Relaxed structures from a DFT study of an O vacancy near the interface of amorphous ZrO2 on amorphous Al2O3

They can include metastable forms and reference structures, such as a clean host or a free molecule. Learned potentials proposed many of the starting structures, and made any amorphous part.

A periodic cell (Al52O157Zr40), relaxed in HSE06:
249
Lattice="11 0 0 0 11 0 0 0 23.5601" pbc="T T T"
O 0.697 4.528 0.144
Zr 10.996 6.594 0.134
Al 3.268 7.145 0.097
Zr 4.618 2.219 0.407
O 9.613 3.07 0.544
O 7.154 7.281 0.463
Zr 1.161 9.515 0.487
O 3.707 5.412 0.558
Zr 8.125 1.772 0.806
O 10.114 8.304 1.074
Zr 8.064 8.927 1.06
Zr 4.518 9.953 1.056
O 1.672 7.566 1.281
O 4.39 7.74 1.424
O 8.607 10.943 1.415
O 7.384 4.997 1.591
O 0.891 1.962 1.67
O 6.335 9.809 1.768
O 4.244 1.027 1.946
Zr 5.31 5.743 1.901
O 4.969 3.628 1.993
O 10.185 5.854 2.115
Zr 10.997 3.839 2.161
O 0.728 9.869 2.429
O 6.899 1.568 2.537
O 3.263 9.82 2.622
Zr 2.067 0.592 2.755
O 1.58 4.329 3.131
Zr 10.616 8.066 3.082
O 8.499 8.941 3.121
Zr 2.964 7.897 3.241
Zr 8.277 5.344 3.377
O 3.915 6.107 3.378
O 6.642 6.694 3.376
Zr 7.427 10.783 3.465
Zr 5.178 2.353 3.585
O 9.48 3.607 3.559
O 1.23 7.105 3.922
O 3.332 1.548 4.131
O 9.078 0.746 4.176
O 6.952 3.918 4.202
O 9.383 6.952 4.392
O 0.99 0.75 4.483
O 6.062 9.568 4.457
Zr 2.688 4.953 4.64
O 4.434 3.888 4.698
Zr 7.462 7.948 4.861
Zr 8.361 2.506 5.008
O 10.874 8.962 4.986
O 6.513 1.426 5.094
O 3.472 8.404 5.113
Zr 10.405 10.845 5.515
O 8.455 9.699 5.63
O 1.848 3.378 5.683
O 7.521 5.984 5.703
Zr 2.347 1.384 5.97
Zr 5.856 4.735 5.985
Zr 10.927 7.146 6.066
Zr 4.79 9.442 6.147
O 1.623 5.915 6.16
O 4.161 0.404 6.318
O 10.015 1.934 6.276
O 10.231 5.173 6.302
O 4.171 5.882 6.457
O 6.523 8.325 6.645
O 7.742 3.486 6.677
O 1.29 10.858 6.778
O 4.91 3.248 7.193
Zr 0.76 4.122 7.231
O 1.129 8.084 7.444
Zr 5.747 1.402 7.479
Zr 8.52 5.257 7.515
O 9.413 7.307 7.635
Zr 7.823 9.717 7.562
O 9.923 10.46 7.57
O 7.78 0.82 7.662
Zr 2.896 6.89 7.676
O 1.578 2.308 7.929
O 5.835 10.346 7.931
O 6.451 5.283 7.967
O 3.791 8.72 7.956
Zr 9.569 1.609 8.255
O 10.032 3.726 8.418
Zr 0.744 9.87 8.447
O 1.576 5.444 8.54
O 4.024 1.004 8.912
Zr 5.13 4.224 9.025
O 6.184 2.419 9.233
O 4.116 6.052 9.44
O 0 0.715 9.52
O 8.627 5.585 9.54
O 8.379 9.256 9.47
Zr 4.328 10.035 9.537
Zr 2.273 1.774 9.783
O 3.247 3.631 9.759
O 2.208 10.423 9.784
Zr 9.476 7.443 9.904
O 0.075 8.7 10.034
O 8.969 2.18 10.116
O 5.778 8.509 10.174
O 2.311 7.391 10.296
Zr 2.175 5.322 10.48
O 0.854 3.733 10.642
Zr 9.623 4.064 10.611
O 5.84 10.957 10.69
Zr 5.609 1.893 11.111
O 5.61 4.046 11.062
O 10.637 6.068 11.09
Zr 4.482 7.282 11.09
Zr 7.297 9.617 11.178
O 3.667 9.122 11.44
Zr 10.201 0.861 11.461
O 3.703 1.605 11.465
O 8.463 7.855 11.582
Zr 1.565 8.94 11.562
O 1.298 1.444 11.739
O 8.238 0.332 11.914
O 8.257 4.465 12.118
O 10.192 2.743 12.245
O 3.269 5.91 12.201
O 6.184 6.57 12.19
Al 6.54 4.84 12.263
O 10.966 10.112 12.281
Al 0.894 3.182 12.362
Al 2.733 1.218 12.921
O 6.465 2.091 12.926
Al 10.789 6.277 12.859
O 1.147 7.458 13.004
Al 7.568 7.35 13.107
O 6.984 9.101 13.148
O 0.699 4.787 13.21
O 2.113 10.47 13.4
Al 8.11 1.331 13.499
O 2.207 2.885 13.552
O 9.119 6.311 13.673
O 4.236 0.647 13.841
O 9.829 0.753 13.829
Al 2.766 6.581 13.807
O 6.631 4.638 14.023
Al 8.416 4.556 14.117
O 3.558 8.187 14.134
Al 0.32 10.671 14.053
Al 5.624 1.524 14.411
O 8.644 2.821 14.428
Al 3.576 10.012 14.434
O 7.034 0.454 14.699
O 4.396 5.88 14.663
Al 1.516 4.066 14.845
Al 6.858 9.681 14.823
O 6.786 7.333 14.893
O 0.84 1.18 15.091
Al 10.211 2.112 15.079
O 1.956 5.809 15.245
Al 4.915 7.548 15.186
Al 5.419 4.631 15.291
O 5.186 9.495 15.421
O 10.802 9.629 15.383
O 5.225 2.841 15.533
O 10.814 3.822 15.474
O 8.22 9.174 15.829
O 8.414 5.202 15.958
O 3.034 10.758 15.959
Al 8.193 7.307 16.086
Al 2.175 1.309 16.231
O 2.369 3.165 16.175
O 9.967 7.073 16.377
O 9.596 1.211 16.48
Al 9.311 10.413 16.536
Al 10.212 5.169 16.599
Al 0.044 8.449 16.675
O 4.34 7.385 16.851
Al 2.214 6.219 16.989
O 5.84 4.875 17.054
Al 4.339 10.301 17.173
Al 5.474 2.431 17.305
O 1.61 7.896 17.337
O 5.247 0.762 17.365
O 7.223 2.832 17.521
Al 7.628 4.63 17.494
O 0.681 5.471 17.529
Al 8.482 1.642 17.745
O 7.342 7.156 17.672
O 10.351 9.701 17.801
O 8.015 10.959 17.82
O 2.449 1.522 17.94
Al 2.506 3.364 17.968
Al 5.612 7.64 18.006
O 9.541 4.332 18.088
O 3.166 5.167 18.059
O 5.553 9.369 18.206
O 2.97 10.053 18.402
O 4.378 3.163 18.582
Al 4.877 4.982 18.623
Al 2.119 8.639 18.875
Al 6.924 10.198 18.928
O 1.129 3.526 19.138
Al 0.102 5.027 19.21
O 7.574 5.085 19.233
O 9.096 2.039 19.319
Al 2.658 0.493 19.45
O 5.287 6.586 19.359
Al 7.985 6.911 19.442
Al 10.68 10.361 19.416
O 9.723 6.755 19.58
O 7.679 8.802 19.716
O 0.837 0.613 19.76
Al 8.775 3.814 19.768
O 0.643 8.946 19.819
O 1.114 6.21 20.141
O 3.015 7.925 20.19
O 6.687 0.4 20.285
Al 0.962 2.296 20.4
O 2.717 1.998 20.467
O 5.297 4.437 20.454
Al 10.958 7.492 20.539
Al 3.936 3.218 20.589
O 9.434 10.771 20.563
Al 8.245 1.264 20.72
O 10.217 4.206 20.739
O 3.726 10.629 20.761
O 7.786 3.021 21.041
Al 2.656 6.316 21.017
Al 5.676 6.079 21.183
O 7.246 6.923 21.168
Al 5.253 0.268 21.439
O 2.947 4.535 21.363
Al 7.237 8.66 21.425
Al 3.938 8.883 21.399
O 5.026 2.22 21.602
O 5.647 9.346 21.684
Al 6.343 3.456 21.846
O 4.291 6.972 21.958
O 0.416 2.399 22.115
O 10.878 7.94 22.226
Al 9.535 10.609 22.311
O 8.499 1.018 22.488
Al 10.311 3.844 22.568
O 6.336 5.064 22.602
O 8.368 9.319 22.601
O 1.92 6.386 22.666
O 9.379 5.46 22.966
Al 2.456 4.551 23.126
O 3.104 8.994 23.089
O 0.099 10.893 23.05
O 5.064 0.326 23.217
O 2.748 2.768 23.436
Al 1.251 1.525 23.503
O 6.561 2.673 23.494
Al 7.713 5.703 23.515

A periodic cell (Al52O157Zr40, charge -1, net moment 1 μB), relaxed in HSE06:
249
Lattice="11 0 0 0 11 0 0 0 23.5601" pbc="T T T"
O 0.728 4.529 0.146
Al 3.299 7.152 0.124
Zr 0.022 6.591 0.159
Zr 4.643 2.203 0.38
O 7.224 7.32 0.434
Zr 1.19 9.519 0.431
O 9.644 3.094 0.552
O 3.74 5.407 0.564
Zr 8.173 1.784 0.779
O 8.93 10.915 0.886
O 10.112 8.31 1.045
Zr 8.044 9.01 1.029
Zr 4.521 9.966 1.118
O 1.714 7.579 1.296
O 7.398 4.996 1.54
O 4.413 7.747 1.466
O 0.923 1.943 1.646
O 6.398 9.956 1.765
O 4.232 0.998 1.914
Zr 5.32 5.665 1.923
O 4.991 3.592 1.981
O 10.171 5.784 2.066
Zr 0.059 3.831 2.158
O 0.722 9.922 2.379
O 7.083 1.558 2.527
O 3.294 9.788 2.744
Zr 2.09 0.577 2.753
Zr 10.525 8.28 3.037
O 1.652 4.325 3.118
O 8.498 9.033 3.09
Zr 8.348 5.349 3.289
Zr 2.969 7.864 3.28
O 3.923 6.072 3.398
O 6.678 6.65 3.363
Zr 5.27 2.195 3.535
O 9.582 3.638 3.597
Zr 7.254 10.805 3.724
O 1.119 7.224 3.901
O 3.344 1.515 4.127
O 9.088 0.758 4.184
O 7.047 3.912 4.175
O 9.393 6.982 4.34
O 1.009 0.726 4.501
O 5.945 9.381 4.463
Zr 2.843 4.766 4.645
O 4.549 3.756 4.718
Zr 7.441 7.894 4.867
Zr 8.427 2.531 4.99
O 10.817 9.053 4.969
O 6.595 1.405 5.157
O 3.395 8.246 5.24
Zr 10.38 10.905 5.524
O 8.317 9.743 5.622
O 1.826 3.305 5.684
O 7.529 5.994 5.736
Zr 0.131 7.137 5.784
Zr 2.389 1.336 5.973
Zr 5.952 4.625 5.981
O 1.716 5.846 6.022
Zr 4.773 9.357 6.19
O 4.211 0.336 6.303
O 10.046 1.964 6.304
O 4.22 5.751 6.441
O 10.262 5.397 6.454
O 7.801 3.53 6.67
O 6.481 8.248 6.657
O 1.335 10.837 6.811
O 4.959 3.165 7.203
Zr 0.739 4.105 7.219
O 1.069 8.003 7.367
Zr 5.78 1.312 7.511
O 9.929 10.417 7.542
Zr 8.489 5.352 7.567
Zr 2.934 6.833 7.557
Zr 7.856 9.536 7.622
O 7.789 0.764 7.713
O 1.571 2.318 7.948
O 8.966 7.546 7.853
O 6.448 5.238 7.992
O 3.755 8.658 7.982
O 5.842 10.255 7.97
Zr 9.539 1.59 8.278
O 10.031 3.734 8.421
Zr 0.721 9.806 8.416
O 1.638 5.413 8.463
O 3.983 0.942 8.883
Zr 5.113 4.17 9.016
O 6.158 2.361 9.271
O 4.113 6.027 9.424
O 10.978 0.683 9.516
Zr 4.306 9.999 9.548
O 8.62 5.59 9.584
O 8.427 9.466 9.619
Zr 2.26 1.728 9.766
O 3.238 3.597 9.757
O 2.177 10.374 9.792
Zr 9.398 7.505 9.951
O 0.065 8.67 10.026
O 8.969 2.189 10.126
O 5.785 8.493 10.182
O 2.287 7.367 10.319
Zr 2.186 5.319 10.441
O 0.833 3.775 10.649
Zr 9.627 4.085 10.616
O 5.76 10.948 10.736
O 5.607 4.04 11.064
O 10.59 6.094 11.11
Zr 4.479 7.254 11.074
Zr 5.599 1.891 11.16
Zr 7.253 9.668 11.228
O 3.657 9.089 11.443
Zr 10.17 0.858 11.46
O 3.685 1.601 11.464
Zr 1.548 8.929 11.545
O 8.383 7.879 11.616
O 1.276 1.45 11.727
O 8.182 0.397 11.95
O 8.248 4.468 12.139
O 3.252 5.888 12.196
O 6.151 6.564 12.21
O 10.183 2.741 12.25
Al 6.53 4.837 12.271
O 10.937 10.105 12.284
Al 0.88 3.195 12.357
Al 2.708 1.223 12.917
Al 10.771 6.287 12.868
O 6.433 2.124 12.977
O 1.137 7.459 13.018
Al 7.52 7.365 13.136
O 0.664 4.79 13.23
O 6.949 9.123 13.197
O 2.094 10.474 13.392
Al 8.089 1.358 13.53
O 2.194 2.896 13.543
O 9.097 6.337 13.689
O 9.809 0.754 13.838
Al 2.745 6.584 13.797
O 4.211 0.656 13.852
O 6.622 4.651 14.035
Al 8.407 4.574 14.116
O 3.539 8.192 14.139
Al 0.299 10.669 14.054
Al 5.593 1.531 14.445
O 8.642 2.84 14.443
Al 3.549 10.015 14.432
O 7.013 0.478 14.733
O 4.378 5.888 14.661
Al 1.503 4.073 14.844
O 6.761 7.33 14.911
Al 6.839 9.709 14.86
O 0.835 1.187 15.076
Al 10.21 2.121 15.076
O 1.947 5.815 15.249
Al 4.893 7.553 15.188
Al 5.404 4.646 15.293
O 5.162 9.504 15.437
O 10.795 9.645 15.412
O 5.2 2.862 15.546
O 10.81 3.825 15.49
O 8.212 9.183 15.839
O 8.411 5.219 15.955
O 3.003 10.75 15.96
Al 8.189 7.311 16.079
Al 2.16 1.31 16.23
O 2.357 3.165 16.171
O 9.961 7.087 16.389
O 9.601 1.215 16.473
Al 10.21 5.18 16.602
Al 9.312 10.419 16.553
Al 0.031 8.464 16.712
O 4.318 7.388 16.853
Al 2.211 6.232 16.991
O 5.83 4.89 17.052
Al 4.324 10.3 17.163
O 5.229 0.769 17.318
Al 5.468 2.437 17.308
O 1.602 7.907 17.354
O 7.219 2.843 17.518
Al 7.616 4.647 17.481
O 0.675 5.489 17.535
Al 8.488 1.658 17.729
O 7.333 7.163 17.658
O 10.332 9.714 17.841
O 7.999 10.981 17.804
O 2.44 1.524 17.937
Al 2.499 3.366 17.964
Al 5.603 7.644 17.998
O 9.535 4.337 18.075
O 3.16 5.165 18.051
O 5.547 9.375 18.191
O 2.971 10.057 18.407
O 4.373 3.163 18.576
Al 4.867 4.986 18.624
Al 2.111 8.65 18.892
Al 6.921 10.2 18.909
O 1.119 3.536 19.13
Al 0.097 5.043 19.217
O 7.576 5.112 19.21
O 9.144 2.034 19.286
O 5.271 6.596 19.349
Al 8.002 6.923 19.419
Al 2.646 0.496 19.453
Al 10.647 10.364 19.49
O 9.742 6.755 19.577
Al 8.768 3.816 19.733
O 7.706 8.811 19.669
O 0.833 0.614 19.759
O 0.639 8.948 19.837
O 1.12 6.206 20.163
O 3.011 7.93 20.202
O 6.679 0.402 20.254
Al 0.947 2.299 20.384
O 5.278 4.449 20.44
O 2.708 2.008 20.456
Al 3.93 3.222 20.592
Al 10.965 7.493 20.559
Al 8.26 1.26 20.665
O 10.195 4.207 20.727
O 9.441 10.79 20.665
O 3.712 10.637 20.768
O 7.704 3.017 20.9
Al 2.665 6.322 21.035
O 7.254 6.939 21.132
Al 5.688 6.089 21.162
Al 5.259 0.254 21.426
O 2.95 4.538 21.37
Al 7.258 8.678 21.379
Al 3.948 8.884 21.402
O 5.017 2.224 21.609
O 5.657 9.348 21.617
Al 6.35 3.454 21.826
O 4.309 6.974 21.959
O 0.433 2.442 22.1
O 10.931 7.924 22.245
O 8.499 1.197 22.405
O 8.349 9.333 22.549
Al 9.468 10.73 22.53
Al 10.327 3.864 22.56
O 6.37 5.072 22.563
O 1.954 6.387 22.691
O 9.407 5.472 22.941
O 0.216 10.944 22.976
Al 2.479 4.55 23.129
O 3.139 8.993 23.1
O 5.067 0.296 23.209
O 2.767 2.758 23.425
Al 1.253 1.535 23.466
O 6.584 2.681 23.476
Al 7.736 5.737 23.477

A periodic cell (Al104O315Zr80, charge +2), relaxed in HSE06:
499
Lattice="11 11 0 -11 11 0 0 0 23.5601" pbc="T T T"
Al 3.308 7.095 0.035
O 0.71 4.48 0.088
Zr 0.071 6.53 0.144
Zr 0.009 17.504 0.136
O 0.697 15.46 0.151
Zr 1.147 9.441 0.39
Zr 4.663 13.244 0.437
O -1.018 2.793 0.507
O 3.728 5.34 0.492
O -3.805 7.284 0.493
O 7.248 7.278 0.47
Zr -6.238 9.665 0.537
Zr -6.509 13.332 0.505
O -1.422 14.067 0.512
O 3.706 16.33 0.503
Zr 1.202 20.332 0.496
O 2.316 11.126 0.592
Zr -2.934 12.813 0.788
Zr 8.206 12.789 0.862
Zr 4.513 9.955 1
O -0.843 8.233 1.09
Zr -2.835 8.889 1.074
Zr 8.126 8.905 1.069
O 1.752 18.447 1.126
O -0.749 19.325 1.099
O 1.706 7.512 1.198
O -6.593 7.671 1.238
O 4.408 7.716 1.38
O -2.436 10.97 1.433
O 8.631 10.965 1.46
O -3.551 4.977 1.632
O -7.987 9.959 1.599
O -3.58 15.976 1.591
O 1.07 1.722 1.742
O -4.666 9.771 1.659
O 6.364 9.784 1.695
O 0.868 12.921 1.68
Zr -5.726 5.733 1.913
Zr 5.324 5.756 1.909
O 4.376 12.088 2.005
O -6.01 14.708 2.039
O 5.019 14.67 1.999
O -0.66 5.802 2.115
O -6.851 12.227 2.057
O -0.77 16.867 2.1
Zr 0.015 3.874 2.231
Zr -0.017 14.772 2.163
O 0.847 9.733 2.401
O -4.112 12.624 2.563
O 6.997 12.645 2.619
O 0.938 20.59 2.562
O 3.396 9.861 2.656
Zr 2.116 11.574 2.767
Zr -8.801 11.551 2.907
Zr 2.909 19.056 2.97
O 1.629 4.243 3.13
Zr -0.288 7.988 3.106
O -2.49 8.949 3.123
O 8.516 8.922 3.126
O 1.557 15.325 3.088
Zr 3.008 7.921 3.196
Zr -0.355 18.948 3.15
Zr -3.587 10.806 3.329
O 3.872 17.277 3.313
O 3.928 6.125 3.365
O -4.396 6.663 3.391
O 6.645 6.674 3.372
Zr 7.387 10.777 3.369
Zr -2.754 16.312 3.413
Zr -2.793 5.304 3.485
O -1.544 3.549 3.552
Zr -5.851 13.416 3.649
Zr 5.158 13.437 3.644
O -1.544 14.565 3.565
O 1.333 6.997 3.833
O 1.385 18.023 3.772
O 3.285 12.629 4.117
O -2.039 11.648 4.328
O 8.97 11.601 4.344
O -7.674 12.561 4.257
O -4.061 14.934 4.252
O 6.92 14.916 4.301
O -1.604 6.917 4.369
O -1.621 17.893 4.424
O -7.537 9.088 4.549
O 6.129 9.63 4.49
O -4.825 9.666 4.461
O -9.999 11.69 4.524
O 0.977 11.711 4.452
O 4.357 15.057 4.618
Zr 2.563 16.152 4.565
Zr 2.643 5.047 4.664
O -6.613 14.953 4.712
Zr 7.442 7.942 4.903
Zr -3.53 7.98 4.863
O -0.02 8.919 4.953
O -0.04 19.867 5.013
O 3.489 8.432 5.064
Zr 8.326 13.446 5.077
Zr -2.671 13.488 5.074
O -4.593 12.54 5.193
O 6.399 12.513 5.186
Zr -0.578 10.782 5.557
Zr 10.422 10.762 5.584
O 1.823 14.48 5.647
O 1.823 3.432 5.688
O -3.489 5.979 5.702
O -2.369 9.426 5.777
O 8.606 9.4 5.794
O -3.524 16.998 5.759
Zr 2.286 12.45 5.958
Zr -5.213 15.78 6.022
Zr 5.695 15.921 5.974
Zr -6.272 9.518 6.085
Zr -8.705 12.416 6.064
O 1.547 5.977 6.191
Zr -0.184 7.172 6.167
Zr 4.742 9.473 6.157
O 1.507 17.018 6.185
Zr -0.246 18.178 6.237
O -0.932 1.896 6.272
O -0.816 5.178 6.319
O 4.09 11.445 6.297
O -0.96 12.96 6.282
O -0.862 16.179 6.349
O -6.878 11.441 6.37
O 4.076 17.122 6.359
O 4.096 5.922 6.451
O -4.566 8.354 6.591
O 6.439 8.343 6.655
O -3.291 14.456 6.743
O -3.127 3.384 6.79
O -9.736 10.847 6.836
O 1.258 10.888 6.779
O 4.882 14.337 7.135
Zr 0.739 4.149 7.243
O -6.139 14.282 7.217
Zr 0.71 15.133 7.2
Zr -5.251 12.442 7.439
Zr 5.703 12.437 7.404
Zr -2.519 5.207 7.542
O 1.077 8.118 7.486
Zr -3.216 9.702 7.584
Zr 7.773 9.7 7.611
O -1.079 10.487 7.613
O 9.885 10.491 7.625
O -3.219 11.803 7.596
O 7.742 11.797 7.571
Zr -2.547 16.209 7.596
O 1.032 19.115 7.552
Zr 2.837 6.923 7.72
O -1.602 7.269 7.71
O -7.291 8.781 7.821
Zr 2.768 17.941 7.776
O -1.649 18.263 7.768
O 1.602 2.341 7.932
O -4.604 5.313 7.922
O 3.739 8.764 7.946
O -5.198 10.375 7.896
O 5.783 10.39 7.92
O 1.578 13.344 7.897
O -4.607 16.305 7.995
Zr -1.513 1.648 8.23
Zr -1.448 12.613 8.259
O -0.953 3.733 8.446
Zr 0.74 9.904 8.485
O -1.001 14.721 8.451
Zr 0.686 20.924 8.536
O 1.545 5.461 8.564
O 1.516 16.414 8.551
O -7.004 12.016 8.93
O 3.979 12.026 8.894
Zr 5.112 15.219 9.021
Zr -5.911 15.222 9.062
O -4.824 13.422 9.228
O 6.147 13.422 9.188
O 4.094 6.068 9.447
O 4.105 17.048 9.404
O -0.023 0.779 9.521
O -2.652 9.251 9.469
O 8.354 9.257 9.498
Zr -6.695 10.048 9.498
Zr 4.311 10.067 9.539
O 0.024 11.766 9.526
O -2.416 5.564 9.566
O -2.43 16.553 9.615
O 3.214 3.666 9.787
O -8.81 10.436 9.825
O 2.2 10.443 9.819
Zr -8.733 12.804 9.808
Zr 2.25 12.792 9.78
O 3.237 14.651 9.758
Zr -1.534 7.434 9.925
Zr -1.547 18.419 9.967
O -2.089 2.197 10.116
O -5.246 8.514 10.112
O 0.042 8.737 10.053
O -2.056 13.151 10.129
O 0.037 19.713 10.098
O 5.769 8.527 10.164
O 2.307 18.401 10.177
O 2.289 7.418 10.27
Zr 2.14 5.353 10.507
Zr 2.153 16.316 10.479
Zr -1.387 4.057 10.62
Zr -1.394 15.035 10.637
O 0.834 3.746 10.654
O -5.194 10.943 10.683
O 5.836 10.973 10.682
O 0.853 14.718 10.655
O 5.626 15.058 11.046
O -0.363 6.087 11.093
Zr -6.505 7.276 11.053
Zr 4.486 7.293 11.086
Zr -5.38 12.884 11.107
Zr 5.612 12.906 11.097
O -5.399 15.039 11.081
O -0.366 17.053 11.105
Zr -3.727 9.62 11.183
Zr 7.274 9.625 11.207
O -7.344 9.091 11.424
O 3.664 9.125 11.446
Zr -0.81 0.864 11.462
Zr -0.796 11.847 11.474
O -7.295 12.648 11.461
O 3.705 12.628 11.454
O -2.557 7.866 11.589
Zr 1.562 8.956 11.574
O -2.553 18.866 11.623
Zr 1.557 19.94 11.577
O 1.294 1.454 11.746
O 1.299 12.436 11.751
O -2.766 11.311 11.925
O 8.238 11.329 11.927
O -2.733 4.481 12.14
O -0.821 2.737 12.248
O 3.263 5.944 12.203
O -4.822 6.577 12.179
O 6.177 6.567 12.204
O -2.748 15.449 12.153
O 3.246 16.948 12.17
Al -4.452 4.846 12.262
O -0.03 10.114 12.305
O -0.814 13.725 12.255
Al -4.466 15.833 12.282
O -0.021 21.133 12.291
Al 0.883 3.185 12.367
Al 0.892 14.168 12.377
Al -0.217 6.297 12.867
Al -8.26 12.235 12.91
Al 2.744 12.216 12.915
O -4.511 13.098 12.919
O 6.474 13.109 12.913
Al -0.219 17.263 12.877
O 1.149 7.471 13.005
O 1.142 18.452 12.994
Al -3.444 7.357 13.115
O -4.049 9.105 13.149
Al -3.448 18.35 13.137
O 0.689 4.8 13.204
O 6.955 9.105 13.171
O 0.696 15.776 13.218
O -8.877 10.482 13.398
O 2.12 10.477 13.419
O 2.21 2.905 13.545
Al -2.879 12.328 13.512
Al 8.117 12.351 13.504
O 2.212 13.877 13.561
O -1.883 6.337 13.683
O -1.886 17.306 13.689
Al 2.775 6.61 13.81
O -6.736 11.649 13.789
O 4.258 11.645 13.816
O -1.168 11.751 13.844
O 9.826 11.763 13.843
Al 2.772 17.585 13.801
O -4.364 4.651 14.025
O -4.381 15.619 14.046
Al -2.58 4.572 14.124
O -7.444 8.197 14.14
O 3.58 8.201 14.147
Al -10.674 10.693 14.055
Al 0.327 10.675 14.079
Al -2.591 15.548 14.138
O -2.352 2.837 14.44
Al -7.407 10.028 14.411
Al 3.594 10.025 14.44
Al -5.365 12.536 14.384
Al 5.631 12.538 14.393
O -2.355 13.814 14.452
O 4.401 16.876 14.633
O 4.396 5.878 14.684
O -3.975 11.456 14.709
O 7.038 11.477 14.703
Al 1.514 4.104 14.825
Al -4.145 9.681 14.829
Al 6.867 9.709 14.84
O -4.22 7.345 14.901
O 6.796 7.326 14.913
Al 1.523 15.06 14.852
O 0.849 1.206 15.077
Al -0.786 2.131 15.085
O 0.838 12.181 15.122
Al -0.789 13.106 15.105
O 1.953 5.846 15.236
Al -6.09 7.54 15.18
Al 4.93 7.548 15.197
O 1.972 16.803 15.236
Al -5.589 15.617 15.313
Al 5.422 15.632 15.287
O -5.819 9.505 15.438
O 5.203 9.508 15.45
O -0.198 9.635 15.406
O -0.184 20.648 15.385
O -0.18 3.844 15.472
O 5.242 13.839 15.538
O -0.177 14.813 15.488
O -5.775 13.799 15.573
O -2.783 9.182 15.835
O 8.232 9.194 15.837
O -7.899 10.846 15.923
O -2.578 5.225 15.962
O 3.079 10.795 15.961
O -2.571 16.192 15.975
O 2.388 3.214 16.143
Al -2.801 7.317 16.093
Al -2.792 18.32 16.095
Al 2.189 12.319 16.24
Al -8.803 12.363 16.187
O 2.388 14.172 16.183
O -1.025 7.085 16.392
O -1.022 18.068 16.371
Al 9.335 10.428 16.548
O -1.417 12.202 16.503
O 9.63 12.231 16.5
Al -0.769 5.199 16.593
Al -1.699 10.407 16.567
Al -0.77 16.166 16.604
Al 0.048 8.46 16.696
Al 0.051 19.443 16.651
O -6.678 7.329 16.838
O 4.356 7.398 16.865
Al 2.247 6.256 16.975
Al 2.252 17.21 16.978
Al -6.65 10.304 17.143
O -5.14 15.896 17.057
O 5.854 15.877 17.051
Al 4.381 10.316 17.174
O 1.619 7.916 17.343
Al -5.51 13.4 17.344
Al 5.518 13.434 17.307
O 1.613 18.883 17.292
O 5.303 11.766 17.414
Al -3.355 4.669 17.502
O 0.72 5.479 17.511
O -3.775 13.84 17.541
O 7.261 13.86 17.543
Al -3.359 15.641 17.508
O 0.711 16.457 17.522
O -5.712 11.726 17.576
O -3.656 7.175 17.678
O -3.623 18.185 17.688
O -0.652 9.703 17.829
Al -2.529 12.633 17.764
Al 8.523 12.67 17.77
O -0.636 20.675 17.803
Al 2.535 3.408 17.923
O -3.008 10.953 17.86
O 8.067 10.985 17.855
O 2.479 12.527 17.948
O -8.5 12.562 17.89
Al -5.401 7.611 17.992
Al 5.644 7.669 18.004
Al 2.526 14.364 17.973
O -1.421 4.387 18.097
O 3.19 5.2 18.058
O -1.429 15.351 18.118
O 3.185 16.16 18.083
O -5.505 9.329 18.172
O 5.592 9.39 18.225
O -8.057 10.04 18.319
O 3.006 10.054 18.391
Al 4.907 5.024 18.616
O -6.612 14.196 18.575
O 4.411 14.155 18.588
Al 4.903 15.964 18.621
Al 2.122 19.617 18.817
Al 2.142 8.652 18.875
Al 6.954 10.235 18.947
Al -4.212 10.262 18.912
O 1.172 3.524 19.117
Al 0.168 5.023 19.182
O -3.396 5.123 19.246
O 1.158 14.513 19.151
Al 0.121 16.001 19.2
O -3.401 16.109 19.247
O -1.87 2.088 19.348
Al -8.295 11.479 19.348
O -1.938 13.046 19.337
O -5.671 6.555 19.357
O 5.332 6.619 19.355
Al -0.308 10.378 19.432
Al 2.698 11.479 19.444
Al -0.285 21.334 19.404
Al -3.061 6.985 19.475
Al -2.986 17.951 19.462
O -1.343 7.002 19.66
O 7.729 8.854 19.743
O -10.107 11.585 19.665
O -1.265 17.819 19.675
Al -2.193 3.874 19.769
O -3.549 8.851 19.785
O 0.866 11.618 19.762
Al -2.223 14.822 19.79
O 0.697 19.942 19.832
O 0.7 8.999 19.856
O 1.107 6.268 20.102
O 1.113 17.2 20.116
O 3.064 18.849 20.061
O 3.061 7.918 20.161
Al 1.031 2.238 20.307
O 6.774 11.422 20.339
O -4.379 11.4 20.357
O -8.223 12.942 20.425
Al 1.026 13.282 20.406
O -5.692 15.475 20.438
O 2.777 12.959 20.478
Al -7.061 14.247 20.5
O 5.385 15.39 20.452
Al -0.018 7.563 20.576
O -7.17 10.563 20.643
O -1.575 10.782 20.568
O 9.561 10.812 20.626
Al 4.016 14.168 20.56
Al 0.019 18.511 20.598
O -0.774 4.396 20.689
O 3.804 10.61 20.747
Al -2.791 12.265 20.728
O -0.769 15.193 20.747
Al 8.343 12.284 20.774
Al 2.681 17.229 20.921
Al 2.673 6.312 20.956
O -3.22 14.033 21.074
O -3.061 3.074 21.156
Al -5.292 6.026 21.177
Al 5.723 6.1 21.163
O -3.762 6.923 21.225
O -3.723 17.961 21.183
O 2.924 4.514 21.281
Al -7.08 8.824 21.281
O 2.988 15.46 21.298
Al 3.998 8.864 21.376
Al -5.867 11.484 21.41
Al -3.824 8.656 21.509
Al 7.309 8.697 21.452
Al 5.309 11.269 21.46
O 5.105 13.209 21.613
O -5.996 13.297 21.552
O 5.704 9.351 21.744
O 0.306 2.439 21.918
O -6.73 6.875 21.873
O 4.319 6.946 21.927
Al 6.414 14.441 21.871
Al -4.675 14.483 21.856
O -5.439 9.222 22.05
O 0.452 13.375 22.111
O 0.019 8.001 22.304
Al -1.486 10.635 22.311
O 0.052 19.029 22.315
Al -0.712 3.894 22.442
Al 9.672 10.635 22.369
O -2.559 12.011 22.499
Al -0.675 14.803 22.548
O -4.662 5.043 22.644
O 1.942 6.331 22.611
O -2.615 9.313 22.613
O 8.494 9.328 22.625
O 8.591 12.012 22.552
O -4.632 16.084 22.599
O 1.895 17.242 22.571
O -8.012 8.868 22.853
O -1.595 16.461 22.942
Al 2.452 4.525 23.045
O -1.629 5.381 23.032
O 3.133 8.919 23.038
O 0.045 10.902 23.094
Al 2.456 15.471 23.065
O -10.74 11.002 23.198
O -6.172 11.438 23.171
O 5.093 11.355 23.235
O 2.598 2.716 23.399
O 2.772 13.721 23.434
Al 0.8 1.823 23.533
Al 1.277 12.512 23.509
O -4.536 13.657 23.504
O 6.647 13.654 23.532
Al -3.256 16.685 23.522
Al 3.26 18.016 23.507
Al -3.291 5.69 23.556
